Relaxed structures: Fm-3m Al(111) on Pbcm TlF(100)

4 cells of Al(111) on 1 of TlF(100), with [1-21] along [001]; the film is strained by +3.5% and −4.8% in the plane and +0.9% along its normal. The learned potential PET-MAD placed the film on the substrate, for up to three pairs of terminations. DFT then relaxed up to 6 Å on each side of the interface, with the rest of the substrate held and the rest of the film rigid, and the same atoms of each slab alone.

The strained slab of Fm-3m Al(111) alone (Al24), relaxed in r2SCAN+rVV10:
24
Lattice="5.0438 0 0 0 5.3555 0 0 0 25.6" pbc="T T F"
Al 3.724 0.665 7.057
Al 1.202 2.004 7.056
Al 3.724 3.343 7.057
Al 1.202 4.682 7.057
Al 0.345 0.666 9.385
Al 2.867 2.005 9.385
Al 0.345 3.344 9.385
Al 2.867 4.683 9.385
Al 1.992 0.666 11.643
Al 4.514 2.005 11.643
Al 1.992 3.344 11.643
Al 4.514 4.683 11.643
Al 3.674 0.666 13.961
Al 1.152 2.005 13.961
Al 3.674 3.344 13.961
Al 1.152 4.683 13.961
Al 0.253 0.661 16.267
Al 2.775 2 16.267
Al 0.253 3.338 16.267
Al 2.775 4.677 16.267
Al 1.906 0.652 18.599
Al 4.428 1.991 18.599
Al 1.906 3.33 18.599
Al 4.428 4.669 18.599
